Relaxed point defects in La7Ni16 (I-42m)

Each is one defect in a periodic cell, named by the atoms that it adds and removes. Nearby atoms may have rearranged, and its site needn't be the most stable one. Unless it was free, the lattice is the bulk crystal's, which may come from another functional.

One interstitial H atom (HLa7Ni16), relaxed in r2SCAN with the lattice free:
24
Lattice="-7.3247 0 0 -7.3247 -7.3247 0 18.3119 18.3118 7.1478" pbc="T T T"
Ni -8.302 -4.49 0.948
Ni -6.318 -2.863 0.948
Ni -4.461 -1.006 0.948
Ni -2.834 0.977 0.947
La -8.657 -1.361 1.369
La -5.963 1.333 1.369
Ni -2.79 2.79 2.646
Ni 2.819 4.506 2.646
Ni -1.04 1.04 2.863
Ni 1.069 6.256 2.863
La 0.015 3.648 3.555
La 3.677 7.31 3.555
Ni -2.593 4.703 4.248
Ni 2.622 9.918 4.248
Ni -0.843 6.452 4.464
Ni 0.873 8.168 4.464
La 5.024 9.626 5.741
La 9.655 12.32 5.741
Ni 8.153 9.981 6.163
Ni 6.526 11.965 6.163
Ni 11.994 13.821 6.163
Ni 10.01 15.449 6.163
H 3.677 10.973 7.129
La 7.339 14.635 7.129
